Relaxed structures: Pnma Ni2Si(001) on Fm-3m CdF2(111)

4 cells of Ni2Si(001) on 6 of CdF2(111), with [010] along [10-1]; the film is strained by +2.8% and +0.6% in the plane and −1.0% along its normal. The learned potential PET-MAD placed the film on the substrate, for up to three pairs of terminations. DFT then relaxed up to 6 Å on each side of the interface, with the rest of the substrate held and the rest of the film rigid, and the same atoms of each slab alone.

The interface (36 Cd, 72 F, 64 Ni and 32 Si atoms), relaxed in r2SCAN+rVV10:
204
Lattice="3.8031 0 0 0 19.7617 0 0 0 44.8" pbc="T T F"
F 0.002 0.004 6.569
F 1.903 3.297 6.569
F 0.002 6.591 6.569
F 1.903 9.885 6.569
F 0.002 13.178 6.569
F 1.903 16.472 6.569
Cd 1.905 1.1 7.348
Cd 0.004 4.394 7.348
Cd 1.905 7.687 7.348
Cd 0.004 10.981 7.348
Cd 1.905 14.275 7.348
Cd 0.004 17.568 7.348
F 0.002 2.197 8.143
F 1.904 5.491 8.143
F 0.002 8.784 8.143
F 1.904 12.078 8.143
F 0.002 15.372 8.143
F 1.904 18.665 8.143
F 1.903 1.099 9.687
F 0.001 4.393 9.687
F 1.903 7.686 9.687
F 0.001 10.98 9.687
F 1.903 14.273 9.687
F 0.001 17.567 9.687
Cd 0.001 2.196 10.45
Cd 1.902 5.489 10.45
Cd 0.001 8.783 10.45
Cd 1.902 12.077 10.45
Cd 0.001 15.37 10.45
Cd 1.902 18.664 10.45
F 0 0 11.232
F 1.901 3.293 11.232
F 0 6.587 11.232
F 1.901 9.88 11.232
F 0 13.174 11.232
F 1.901 16.468 11.232
F 0 2.196 12.771
F 1.902 5.489 12.771
F 0 8.783 12.771
F 1.902 12.077 12.771
F 0 15.37 12.771
F 1.902 18.664 12.771
Cd 0 0 13.547
Cd 1.902 3.294 13.547
Cd 0 6.587 13.547
Cd 1.902 9.881 13.547
Cd 0 13.174 13.547
Cd 1.902 16.468 13.547
F 1.902 1.098 14.324
F 0 4.391 14.324
F 1.902 7.685 14.324
F 0 10.979 14.324
F 1.902 14.272 14.324
F 0 17.566 14.324
F 0 0 15.876
F 1.902 3.294 15.876
F 0 6.587 15.876
F 1.902 9.881 15.876
F 0 13.174 15.876
F 1.902 16.468 15.876
Cd 1.902 1.098 16.653
Cd 0 4.391 16.653
Cd 1.902 7.685 16.653
Cd 0 10.979 16.653
Cd 1.902 14.272 16.653
Cd 0 17.566 16.653
F 0 2.196 17.429
F 1.902 5.489 17.429
F 0 8.783 17.429
F 1.902 12.077 17.429
F 0 15.37 17.429
F 1.902 18.664 17.429
F 1.903 14.28 18.947
F 0 17.556 18.946
F 1.901 1.138 19.023
F 3.801 4.422 19.01
F 0.001 10.986 18.98
F 1.899 7.609 19.061
Cd 3.803 2.215 19.723
Cd 1.902 12.112 19.661
Cd 1.902 18.586 19.738
Cd 1.9 5.491 19.819
Cd 3.801 8.743 19.762
Cd 0.001 15.426 19.77
F 1.899 9.862 20.429
F 0 13.267 20.479
F 1.903 16.405 20.513
F 0 19.669 20.465
F 1.901 3.418 20.654
F 3.801 6.45 20.897
F 1.9 12.085 21.914
F 3.802 2.042 21.958
F 3.802 8.905 22.067
F 1.901 18.457 22.094
F 3.802 15.58 22.293
Cd 1.901 10.033 22.684
Cd 3.802 13.31 22.691
Cd 3.802 19.654 22.714
Cd 1.901 3.056 22.908
F 1.9 5.334 23.035
Cd 3.802 6.799 23.261
Cd 1.901 16.523 23.309
F 1.9 14.009 23.531
F 1.901 0.855 23.567
F 3.801 11.282 23.722
F 1.9 8.103 23.791
F 3.802 3.416 24.1
F 3.802 17.874 24.056
Ni 1.898 5.158 25.27
Ni 1.899 9.527 25.33
Ni 1.898 14.727 25.367
Ni 1.898 0.127 25.55
Si 3.8 10.873 25.576
Si 3.8 6.176 25.973
Si 3.8 15.728 25.969
Si 3.8 1.235 26.138
Ni 3.8 3.621 26.163
Ni 3.8 18.238 26.184
Ni 3.8 8.405 26.328
Ni 3.8 13.18 26.307
Ni 1.898 11.495 26.813
Ni 1.898 16.517 27.034
Ni 1.898 1.985 27.135
Ni 1.898 6.793 27.144
Si 1.898 4.211 27.337
Si 1.898 13.744 27.45
Si 1.898 18.735 27.436
Si 1.898 9.038 27.505
Ni 3.8 5.281 28.148
Ni 3.8 10.254 28.118
Ni 3.8 0.263 28.176
Ni 3.8 15.083 28.176
Ni 3.799 17.567 28.647
Ni 3.8 2.787 28.657
Ni 3.8 7.749 28.729
Ni 3.799 12.661 28.741
Si 1.898 11.43 29.235
Si 1.898 16.359 29.329
Si 1.898 1.548 29.354
Si 1.898 6.486 29.383
Ni 1.898 4.191 29.647
Ni 1.898 9.182 29.724
Ni 1.898 14.091 29.693
Ni 1.898 19.018 29.686
Ni 3.799 10.875 30.544
Ni 3.799 0.989 30.552
Ni 3.799 5.916 30.555
Ni 3.799 15.824 30.552
Si 3.8 3.636 30.872
Si 3.8 8.577 30.872
Si 3.8 13.517 30.872
Si 3.8 18.458 30.872
Ni 1.898 2.438 31.537
Ni 1.898 7.378 31.537
Ni 1.898 12.319 31.537
Ni 1.898 17.259 31.537
Ni 1.897 4.906 32.132
Ni 1.897 9.847 32.132
Ni 1.897 14.787 32.132
Ni 1.897 19.728 32.132
Si 3.799 1.163 32.797
Si 3.799 6.104 32.797
Si 3.799 11.044 32.797
Si 3.799 15.984 32.797
Ni 3.8 3.479 33.148
Ni 3.8 8.419 33.148
Ni 3.8 13.36 33.148
Ni 3.8 18.3 33.148
Ni 1.897 1.781 33.968
Ni 1.897 6.721 33.968
Ni 1.897 11.662 33.968
Ni 1.897 16.602 33.968
Si 1.898 4.072 34.355
Si 1.898 9.012 34.355
Si 1.898 13.953 34.355
Si 1.898 18.893 34.355
Ni 3.798 0.357 34.995
Ni 3.798 5.298 34.995
Ni 3.798 10.238 34.995
Ni 3.798 15.179 34.995
Ni 3.799 2.833 35.534
Ni 3.799 7.774 35.534
Ni 3.799 12.714 35.534
Ni 3.799 17.655 35.534
Si 1.899 1.578 36.216
Si 1.899 6.519 36.216
Si 1.899 11.459 36.216
Si 1.899 16.4 36.216
Ni 1.897 4.301 36.653
Ni 1.897 9.241 36.653
Ni 1.897 14.181 36.653
Ni 1.897 19.122 36.653
Ni 3.799 0.972 37.422
Ni 3.799 5.912 37.422
Ni 3.799 10.852 37.422
Ni 3.799 15.793 37.422
Si 3.797 3.558 37.781
Si 3.797 8.498 37.781
Si 3.797 13.439 37.781
Si 3.797 18.379 37.781
Ni 1.896 2.417 38.258
Ni 1.896 7.357 38.258
Ni 1.896 12.298 38.258
Ni 1.896 17.238 38.258

The strained slab of Pnma Ni2Si(001) alone (64 Ni and 32 Si atoms), relaxed in r2SCAN+rVV10:
96
Lattice="3.8031 0 0 0 19.7617 0 0 0 25.92" pbc="T T F"
Ni 1.899 4.83 6.537
Ni 1.899 9.766 6.54
Ni 1.899 14.709 6.544
Ni 1.899 19.654 6.543
Si 3.801 1.047 6.995
Si 3.801 5.981 6.994
Si 3.8 10.92 6.994
Si 3.801 15.864 6.995
Ni 3.8 3.369 7.383
Ni 3.8 8.305 7.383
Ni 3.8 13.244 7.383
Ni 3.801 18.188 7.383
Ni 1.899 1.76 8.167
Ni 1.899 6.696 8.165
Ni 1.899 11.634 8.165
Ni 1.899 16.578 8.166
Si 1.898 3.985 8.57
Si 1.899 8.92 8.571
Si 1.899 13.857 8.572
Si 1.899 18.801 8.572
Ni 3.8 0.299 9.255
Ni 3.8 5.239 9.257
Ni 3.8 10.178 9.256
Ni 3.8 15.119 9.255
Ni 3.8 2.759 9.814
Ni 3.8 7.699 9.815
Ni 3.8 12.639 9.815
Ni 3.8 17.58 9.814
Si 1.898 1.516 10.446
Si 1.898 6.456 10.446
Si 1.898 11.396 10.445
Si 1.899 16.337 10.445
Ni 1.898 4.186 10.818
Ni 1.898 9.126 10.818
Ni 1.898 14.068 10.818
Ni 1.898 19.008 10.818
Ni 3.8 0.958 11.67
Ni 3.8 5.898 11.671
Ni 3.8 10.839 11.671
Ni 3.8 15.78 11.67
Si 3.8 3.6 11.996
Si 3.8 8.541 11.996
Si 3.8 13.481 11.996
Si 3.8 18.422 11.996
Ni 1.898 2.402 12.661
Ni 1.898 7.342 12.661
Ni 1.898 12.283 12.661
Ni 1.898 17.223 12.661
Ni 1.897 4.87 13.256
Ni 1.897 9.811 13.256
Ni 1.897 14.751 13.256
Ni 1.897 19.692 13.256
Si 3.8 1.127 13.921
Si 3.8 6.067 13.921
Si 3.8 11.008 13.921
Si 3.8 15.948 13.921
Ni 3.8 3.443 14.271
Ni 3.8 8.383 14.271
Ni 3.8 13.324 14.271
Ni 3.8 18.264 14.271
Ni 1.898 1.745 15.092
Ni 1.898 6.685 15.092
Ni 1.898 11.626 15.092
Ni 1.898 16.566 15.092
Si 1.899 4.036 15.479
Si 1.899 8.976 15.479
Si 1.899 13.917 15.479
Si 1.899 18.857 15.479
Ni 3.799 0.321 16.119
Ni 3.799 5.262 16.119
Ni 3.799 10.202 16.119
Ni 3.799 15.143 16.119
Ni 3.8 2.797 16.658
Ni 3.8 7.738 16.658
Ni 3.8 12.678 16.658
Ni 3.8 17.619 16.658
Si 1.899 1.542 17.339
Si 1.899 6.483 17.339
Si 1.899 11.423 17.339
Si 1.899 16.364 17.339
Ni 1.897 4.265 17.777
Ni 1.897 9.205 17.777
Ni 1.897 14.145 17.777
Ni 1.897 19.086 17.777
Ni 3.8 0.936 18.545
Ni 3.8 5.876 18.545
Ni 3.8 10.816 18.545
Ni 3.8 15.757 18.545
Si 3.797 3.522 18.905
Si 3.797 8.462 18.905
Si 3.797 13.403 18.905
Si 3.797 18.343 18.905
Ni 1.896 2.381 19.381
Ni 1.896 7.321 19.381
Ni 1.896 12.262 19.381
Ni 1.896 17.202 19.381

The interface (36 Cd, 72 F, 64 Ni and 32 Si atoms), relaxed in r2SCAN+rVV10:
204
Lattice="3.8031 0 0 0 19.7617 0 0 0 44.8" pbc="T T F"
F 0.002 0.004 6.503
F 1.903 3.297 6.503
F 0.002 6.591 6.503
F 1.903 9.885 6.503
F 0.002 13.178 6.503
F 1.903 16.472 6.503
Cd 1.905 1.1 7.282
Cd 0.004 4.394 7.282
Cd 1.905 7.687 7.282
Cd 0.004 10.981 7.282
Cd 1.905 14.275 7.282
Cd 0.004 17.568 7.282
F 0.002 2.197 8.078
F 1.904 5.491 8.078
F 0.002 8.784 8.078
F 1.904 12.078 8.078
F 0.002 15.372 8.078
F 1.904 18.665 8.078
F 1.903 1.099 9.621
F 0.001 4.393 9.621
F 1.903 7.686 9.621
F 0.001 10.98 9.621
F 1.903 14.273 9.621
F 0.001 17.567 9.621
Cd 0.001 2.196 10.384
Cd 1.902 5.489 10.384
Cd 0.001 8.783 10.384
Cd 1.902 12.077 10.384
Cd 0.001 15.37 10.384
Cd 1.902 18.664 10.384
F 0 0 11.166
F 1.901 3.293 11.166
F 0 6.587 11.166
F 1.901 9.88 11.166
F 0 13.174 11.166
F 1.901 16.468 11.166
F 0 2.196 12.705
F 1.902 5.489 12.705
F 0 8.783 12.705
F 1.902 12.077 12.705
F 0 15.37 12.705
F 1.902 18.664 12.705
Cd 0 0 13.482
Cd 1.902 3.294 13.482
Cd 0 6.587 13.482
Cd 1.902 9.881 13.482
Cd 0 13.174 13.482
Cd 1.902 16.468 13.482
F 1.902 1.098 14.258
F 0 4.391 14.258
F 1.902 7.685 14.258
F 0 10.979 14.258
F 1.902 14.272 14.258
F 0 17.566 14.258
F 0 0 15.81
F 1.902 3.294 15.81
F 0 6.587 15.81
F 1.902 9.881 15.81
F 0 13.174 15.81
F 1.902 16.468 15.81
Cd 1.902 1.098 16.587
Cd 0 4.391 16.587
Cd 1.902 7.685 16.587
Cd 0 10.979 16.587
Cd 1.902 14.272 16.587
Cd 0 17.566 16.587
F 0 2.196 17.363
F 1.902 5.489 17.363
F 0 8.783 17.363
F 1.902 12.077 17.363
F 0 15.37 17.363
F 1.902 18.664 17.363
F 1.901 1.047 18.946
F 3.803 4.414 18.914
F 0 11.042 18.897
F 1.9 14.256 18.914
F 3.802 17.592 18.893
F 1.902 7.617 18.951
Cd 3.803 2.184 19.608
Cd 3.803 8.764 19.673
Cd 1.902 12.086 19.71
Cd 3.801 15.352 19.653
Cd 1.9 18.647 19.718
Cd 1.901 5.51 19.788
F 1.901 9.89 20.316
F 1.901 3.298 20.363
F 1.899 16.501 20.37
F 0 13.214 20.574
F 3.802 19.632 20.625
F 0 6.436 20.708
F 3.802 2.143 21.84
F 3.801 8.874 21.862
F 3.802 15.564 21.921
F 1.899 11.985 22.035
F 1.901 18.522 22.313
F 1.901 5.205 22.383
Cd 1.9 3.101 22.612
Cd 1.9 9.842 22.673
Cd 1.9 16.369 22.674
Cd 3.801 13.088 22.905
Cd 3.802 0.038 22.973
Cd 3.802 6.587 23.175
F 1.901 7.731 23.191
F 1.899 14.341 23.318
F 1.901 1.14 23.533
F 3.801 10.727 23.695
F 3.801 3.123 24.126
F 3.8 17.258 24.082
Si 3.799 8.261 25.626
Si 3.799 13.109 25.584
Si 3.799 18.105 25.578
Si 3.8 3.769 25.668
Ni 3.799 5.962 25.845
Ni 3.799 10.64 25.802
Ni 3.799 0.536 25.863
Ni 3.799 15.347 26.036
Ni 1.898 18.751 26.577
Ni 1.898 4.316 26.666
Ni 1.898 9.048 26.671
Ni 1.897 13.833 26.713
Si 1.897 1.301 26.93
Si 1.898 6.582 26.913
Si 1.897 11.347 26.875
Si 1.897 16.159 26.939
Ni 3.799 2.519 27.493
Ni 3.799 12.382 27.738
Ni 3.799 17.31 27.661
Ni 3.799 7.515 27.798
Ni 3.799 5.007 28.244
Ni 3.799 9.941 28.244
Ni 3.799 0.047 28.276
Ni 3.799 14.83 28.381
Si 1.897 3.774 28.892
Si 1.897 8.697 28.936
Si 1.897 18.597 28.895
Si 1.897 13.589 28.965
Ni 1.897 1.492 29.221
Ni 1.897 6.373 29.229
Ni 1.897 11.303 29.218
Ni 1.897 16.31 29.233
Ni 3.799 3.179 30.06
Ni 3.799 8.131 30.142
Ni 3.799 13.022 30.147
Ni 3.799 18.034 30.101
Si 3.799 5.837 30.44
Si 3.799 10.757 30.435
Si 3.799 0.918 30.451
Si 3.799 15.773 30.474
Ni 1.897 4.617 31.109
Ni 1.897 9.557 31.109
Ni 1.897 14.497 31.109
Ni 1.897 19.438 31.109
Ni 1.898 2.145 31.699
Ni 1.898 7.085 31.699
Ni 1.898 12.025 31.699
Ni 1.898 16.966 31.699
Si 3.798 3.342 32.365
Si 3.798 8.283 32.365
Si 3.798 13.223 32.365
Si 3.798 18.163 32.365
Ni 3.798 0.717 32.719
Ni 3.798 5.657 32.719
Ni 3.798 10.598 32.719
Ni 3.798 15.538 32.719
Ni 1.896 3.967 33.543
Ni 1.896 8.907 33.543
Ni 1.896 13.848 33.543
Ni 1.896 18.788 33.543
Si 1.896 1.329 33.869
Si 1.896 6.269 33.869
Si 1.896 11.21 33.869
Si 1.896 16.15 33.869
Ni 3.796 2.568 34.574
Ni 3.796 7.509 34.574
Ni 3.796 12.449 34.574
Ni 3.796 17.39 34.574
Ni 3.796 0.093 35.162
Ni 3.796 5.034 35.162
Ni 3.796 9.974 35.162
Ni 3.796 14.915 35.162
Si 1.896 3.791 35.805
Si 1.896 8.732 35.805
Si 1.896 13.672 35.805
Si 1.896 18.612 35.805
Ni 1.895 1.524 36.074
Ni 1.895 6.464 36.074
Ni 1.895 11.404 36.074
Ni 1.895 16.345 36.074
Ni 3.797 3.257 37.043
Ni 3.797 8.198 37.043
Ni 3.797 13.138 37.043
Ni 3.797 18.078 37.043
Si 3.798 0.982 37.535
Si 3.798 5.923 37.535
Si 3.798 10.863 37.535
Si 3.798 15.804 37.535
Ni 1.896 4.673 37.858
Ni 1.896 9.614 37.858
Ni 1.896 14.554 37.858
Ni 1.896 19.495 37.858
Ni 1.895 2.231 38.286
Ni 1.895 7.172 38.286
Ni 1.895 12.112 38.286
Ni 1.895 17.052 38.286

The strained slab of Pnma Ni2Si(001) alone (64 Ni and 32 Si atoms), relaxed in r2SCAN+rVV10:
96
Lattice="3.8031 0 0 0 19.7617 0 0 0 25.92" pbc="T T F"
Si 3.797 3.299 6.589
Si 3.797 8.24 6.589
Si 3.797 13.181 6.589
Si 3.797 18.121 6.589
Ni 3.797 0.755 6.901
Ni 3.797 5.695 6.901
Ni 3.797 10.636 6.901
Ni 3.797 15.577 6.901
Ni 1.896 4.056 7.645
Ni 1.896 8.997 7.644
Ni 1.896 13.938 7.644
Ni 1.896 18.878 7.645
Si 1.896 1.43 7.921
Si 1.895 6.37 7.921
Si 1.895 11.31 7.922
Si 1.896 16.251 7.921
Ni 3.797 2.53 8.726
Ni 3.797 7.47 8.725
Ni 3.797 12.411 8.725
Ni 3.797 17.351 8.726
Ni 3.797 0.042 9.285
Ni 3.797 4.982 9.285
Ni 3.797 9.922 9.285
Ni 3.797 14.863 9.285
Si 1.896 3.756 9.915
Si 1.896 8.697 9.915
Si 1.896 13.637 9.915
Si 1.896 18.578 9.915
Ni 1.895 1.458 10.233
Ni 1.895 6.399 10.233
Ni 1.895 11.339 10.233
Ni 1.895 16.279 10.233
Ni 3.797 3.192 11.128
Ni 3.797 8.132 11.128
Ni 3.797 13.073 11.128
Ni 3.797 18.013 11.129
Si 3.797 0.915 11.45
Si 3.797 5.856 11.45
Si 3.797 10.796 11.45
Si 3.797 15.736 11.45
Ni 1.895 4.619 12.113
Ni 1.895 9.56 12.113
Ni 1.895 14.5 12.113
Ni 1.895 19.44 12.113
Ni 1.896 2.147 12.703
Ni 1.896 7.088 12.703
Ni 1.896 12.028 12.703
Ni 1.896 16.968 12.703
Si 3.797 3.345 13.369
Si 3.797 8.285 13.369
Si 3.797 13.226 13.369
Si 3.797 18.166 13.369
Ni 3.797 0.719 13.723
Ni 3.797 5.66 13.723
Ni 3.797 10.6 13.723
Ni 3.797 15.541 13.723
Ni 1.894 3.969 14.547
Ni 1.894 8.91 14.547
Ni 1.894 13.85 14.547
Ni 1.894 18.791 14.547
Si 1.895 1.331 14.873
Si 1.895 6.272 14.873
Si 1.895 11.212 14.873
Si 1.895 16.153 14.873
Ni 3.794 2.571 15.578
Ni 3.794 7.511 15.578
Ni 3.794 12.452 15.578
Ni 3.794 17.392 15.578
Ni 3.795 0.096 16.166
Ni 3.795 5.037 16.166
Ni 3.795 9.977 16.166
Ni 3.795 14.917 16.166
Si 1.894 3.794 16.809
Si 1.894 8.734 16.809
Si 1.894 13.675 16.809
Si 1.894 18.615 16.809
Ni 1.893 1.526 17.078
Ni 1.893 6.467 17.078
Ni 1.893 11.407 17.078
Ni 1.893 16.347 17.078
Ni 3.796 3.26 18.047
Ni 3.796 8.2 18.047
Ni 3.796 13.141 18.047
Ni 3.796 18.081 18.047
Si 3.796 0.985 18.54
Si 3.796 5.926 18.54
Si 3.796 10.866 18.54
Si 3.796 15.806 18.54
Ni 1.894 4.676 18.863
Ni 1.894 9.616 18.863
Ni 1.894 14.557 18.863
Ni 1.894 19.497 18.863
Ni 1.893 2.234 19.29
Ni 1.893 7.174 19.29
Ni 1.893 12.115 19.29
Ni 1.893 17.055 19.29

The interface (36 Cd, 72 F, 64 Ni and 32 Si atoms), relaxed in r2SCAN+rVV10:
204
Lattice="3.8031 0 0 0 19.7617 0 0 0 44.8" pbc="T T F"
F 0.002 0.004 6.544
F 1.903 3.297 6.544
F 0.002 6.591 6.544
F 1.903 9.885 6.544
F 0.002 13.178 6.544
F 1.903 16.472 6.544
Cd 1.905 1.1 7.322
Cd 0.004 4.394 7.322
Cd 1.905 7.687 7.322
Cd 0.004 10.981 7.322
Cd 1.905 14.275 7.322
Cd 0.004 17.568 7.322
F 0.002 2.197 8.118
F 1.904 5.491 8.118
F 0.002 8.784 8.118
F 1.904 12.078 8.118
F 0.002 15.372 8.118
F 1.904 18.665 8.118
F 1.903 1.099 9.662
F 0.001 4.393 9.662
F 1.903 7.686 9.662
F 0.001 10.98 9.662
F 1.903 14.273 9.662
F 0.001 17.567 9.662
Cd 0.001 2.196 10.424
Cd 1.902 5.489 10.424
Cd 0.001 8.783 10.424
Cd 1.902 12.077 10.424
Cd 0.001 15.37 10.424
Cd 1.902 18.664 10.424
F 0 0 11.207
F 1.901 3.293 11.207
F 0 6.587 11.207
F 1.901 9.88 11.207
F 0 13.174 11.207
F 1.901 16.468 11.207
F 0 2.196 12.746
F 1.902 5.489 12.746
F 0 8.783 12.746
F 1.902 12.077 12.746
F 0 15.37 12.746
F 1.902 18.664 12.746
Cd 0 0 13.522
Cd 1.902 3.294 13.522
Cd 0 6.587 13.522
Cd 1.902 9.881 13.522
Cd 0 13.174 13.522
Cd 1.902 16.468 13.522
F 1.902 1.098 14.299
F 0 4.391 14.299
F 1.902 7.685 14.299
F 0 10.979 14.299
F 1.902 14.272 14.299
F 0 17.566 14.299
F 0 0 15.851
F 1.902 3.294 15.851
F 0 6.587 15.851
F 1.902 9.881 15.851
F 0 13.174 15.851
F 1.902 16.468 15.851
Cd 1.902 1.098 16.627
Cd 0 4.391 16.627
Cd 1.902 7.685 16.627
Cd 0 10.979 16.627
Cd 1.902 14.272 16.627
Cd 0 17.566 16.627
F 0 2.196 17.404
F 1.902 5.489 17.404
F 0 8.783 17.404
F 1.902 12.077 17.404
F 0 15.37 17.404
F 1.902 18.664 17.404
F 0.006 10.977 18.936
F 1.878 1.108 18.971
F 3.795 4.362 18.969
F 1.919 7.648 18.951
F 1.894 14.336 18.961
F 3.789 17.536 18.973
Cd 3.779 2.176 19.728
Cd 0.019 8.747 19.717
Cd 1.897 12.089 19.66
Cd 1.872 18.641 19.75
Cd 1.915 5.489 19.753
Cd 3.793 15.398 19.782
F 1.924 9.848 20.436
F 3.787 13.214 20.444
F 0.03 6.525 20.544
F 3.764 19.723 20.477
F 1.867 3.311 20.565
F 1.888 16.49 20.659
F 1.87 12.057 21.896
F 0.041 8.717 22.007
F 3.72 2.066 22.067
F 1.824 18.772 22.107
F 1.969 5.567 22.164
F 3.776 15.333 22.179
Cd 1.918 9.921 22.729
Cd 3.745 13.101 22.736
Cd 2.004 3.347 22.82
Cd 3.683 19.719 22.844
Cd 0.052 6.609 22.952
Cd 1.898 16.404 23.025
F 3.79 10.969 23.401
F 0.119 4.237 23.581
F 1.974 7.862 23.636
F 1.843 13.963 23.625
F 3.785 17.644 23.619
F 1.613 1.233 23.89
Ni 1.22 8.336 25.51
Ni 1.305 13.404 25.536
Ni 1.123 18.203 25.478
Ni 1.012 3.652 25.554
Si 1.226 1.183 25.685
Si 1.21 11.072 25.83
Si 1.069 6.093 25.878
Si 1.28 15.963 25.852
Ni 3.103 9.832 26.447
Ni 3.127 19.721 26.379
Ni 2.953 4.919 26.506
Ni 3.19 14.782 26.497
Ni 3.033 2.369 26.762
Ni 3.152 12.254 26.879
Ni 3.084 7.323 26.987
Ni 3.08 17.207 26.976
Si 1.204 18.511 27.649
Si 1.18 3.578 27.707
Si 1.176 8.621 27.675
Si 1.219 13.502 27.705
Ni 1.177 1.058 28.025
Ni 1.165 5.908 28.107
Ni 1.215 10.914 28.088
Ni 1.2 15.818 28.092
Ni 3.099 19.118 28.839
Ni 3.086 4.221 28.861
Ni 3.084 9.225 28.865
Ni 3.107 14.127 28.873
Si 3.079 1.648 29.173
Si 3.072 6.547 29.225
Si 3.111 11.529 29.206
Si 3.099 16.448 29.22
Ni 1.179 2.827 29.89
Ni 1.172 7.775 29.865
Ni 1.209 12.716 29.893
Ni 1.2 17.669 29.858
Ni 1.189 0.36 30.471
Ni 1.191 5.292 30.499
Ni 1.185 10.236 30.489
Ni 1.186 15.181 30.489
Si 3.089 4.106 31.136
Si 3.089 9.047 31.136
Si 3.089 13.987 31.136
Si 3.089 18.928 31.136
Ni 3.089 1.791 31.489
Ni 3.089 6.732 31.489
Ni 3.089 11.672 31.489
Ni 3.089 16.613 31.489
Ni 1.187 3.457 32.323
Ni 1.187 8.397 32.323
Ni 1.187 13.338 32.323
Ni 1.187 18.278 32.323
Si 1.186 1.142 32.674
Si 1.186 6.083 32.674
Si 1.186 11.023 32.674
Si 1.186 15.964 32.674
Ni 3.088 4.884 33.339
Ni 3.088 9.825 33.339
Ni 3.088 14.765 33.339
Ni 3.088 19.706 33.339
Ni 3.089 2.415 33.892
Ni 3.089 7.355 33.892
Ni 3.089 12.296 33.892
Ni 3.089 17.236 33.892
Si 1.189 3.588 34.623
Si 1.189 8.528 34.623
Si 1.189 13.469 34.623
Si 1.189 18.409 34.623
Ni 1.189 0.985 34.929
Ni 1.189 5.926 34.929
Ni 1.189 10.866 34.929
Ni 1.189 15.807 34.929
Ni 3.089 4.211 35.744
Ni 3.089 9.151 35.744
Ni 3.089 14.092 35.744
Ni 3.089 19.032 35.744
Si 3.091 1.621 36.065
Si 3.091 6.561 36.065
Si 3.091 11.502 36.065
Si 3.091 16.442 36.065
Ni 1.188 2.827 36.94
Ni 1.188 7.767 36.94
Ni 1.188 12.708 36.94
Ni 1.188 17.648 36.94
Ni 1.188 0.31 37.314
Ni 1.188 5.251 37.314
Ni 1.188 10.191 37.314
Ni 1.188 15.132 37.314
Si 3.091 4.051 38.014
Si 3.091 8.991 38.014
Si 3.091 13.932 38.014
Si 3.091 18.872 38.014
Ni 3.09 1.677 38.215
Ni 3.09 6.618 38.215
Ni 3.09 11.558 38.215
Ni 3.09 16.498 38.215

The strained slab of Pnma Ni2Si(001) alone (64 Ni and 32 Si atoms), relaxed in r2SCAN+rVV10:
96
Lattice="3.8031 0 0 0 19.7617 0 0 0 25.92" pbc="T T F"
Ni 1.174 3.457 6.632
Ni 1.174 8.397 6.632
Ni 1.174 13.338 6.632
Ni 1.174 18.278 6.632
Si 1.174 1.115 6.859
Si 1.174 6.055 6.859
Si 1.174 10.996 6.859
Si 1.174 15.936 6.859
Ni 3.076 4.854 7.519
Ni 3.076 9.795 7.519
Ni 3.076 14.735 7.519
Ni 3.076 19.675 7.519
Ni 3.076 2.339 7.925
Ni 3.076 7.28 7.925
Ni 3.076 12.22 7.925
Ni 3.076 17.161 7.925
Si 1.174 3.608 8.78
Si 1.174 8.548 8.78
Si 1.174 13.488 8.78
Si 1.174 18.429 8.78
Ni 1.174 0.995 9.126
Ni 1.174 5.935 9.126
Ni 1.174 10.875 9.126
Ni 1.174 15.816 9.126
Ni 3.076 4.242 9.918
Ni 3.076 9.182 9.918
Ni 3.076 14.122 9.918
Ni 3.076 19.063 9.918
Si 3.076 1.612 10.253
Si 3.076 6.553 10.253
Si 3.076 11.493 10.253
Si 3.076 16.433 10.253
Ni 1.174 2.798 10.941
Ni 1.174 7.739 10.941
Ni 1.174 12.679 10.941
Ni 1.174 17.62 10.941
Ni 1.174 0.322 11.538
Ni 1.174 5.263 11.538
Ni 1.174 10.203 11.538
Ni 1.174 15.143 11.538
Si 3.076 4.069 12.191
Si 3.076 9.009 12.191
Si 3.076 13.949 12.191
Si 3.076 18.89 12.191
Ni 3.075 1.754 12.545
Ni 3.075 6.694 12.545
Ni 3.075 11.634 12.545
Ni 3.075 16.575 12.545
Ni 1.173 3.419 13.378
Ni 1.173 8.359 13.378
Ni 1.173 13.3 13.378
Ni 1.173 18.24 13.378
Si 1.173 1.104 13.73
Si 1.173 6.045 13.73
Si 1.173 10.985 13.73
Si 1.173 15.926 13.73
Ni 3.075 4.846 14.395
Ni 3.075 9.787 14.395
Ni 3.075 14.727 14.395
Ni 3.075 19.668 14.395
Ni 3.076 2.377 14.948
Ni 3.076 7.317 14.948
Ni 3.076 12.258 14.948
Ni 3.076 17.198 14.948
Si 1.175 3.55 15.678
Si 1.175 8.49 15.678
Si 1.175 13.431 15.678
Si 1.175 18.371 15.678
Ni 1.175 0.947 15.984
Ni 1.175 5.888 15.984
Ni 1.175 10.828 15.984
Ni 1.175 15.769 15.984
Ni 3.076 4.173 16.8
Ni 3.076 9.113 16.8
Ni 3.076 14.054 16.8
Ni 3.076 18.994 16.8
Si 3.078 1.583 17.12
Si 3.078 6.524 17.12
Si 3.078 11.464 17.12
Si 3.078 16.404 17.12
Ni 1.174 2.789 17.995
Ni 1.174 7.73 17.995
Ni 1.174 12.67 17.995
Ni 1.174 17.61 17.995
Ni 1.174 0.272 18.369
Ni 1.174 5.213 18.369
Ni 1.174 10.153 18.369
Ni 1.174 15.094 18.369
Si 3.077 4.013 19.069
Si 3.077 8.953 19.069
Si 3.077 13.894 19.069
Si 3.077 18.834 19.069
Ni 3.076 1.639 19.27
Ni 3.076 6.58 19.27
Ni 3.076 11.52 19.27
Ni 3.076 16.461 19.27
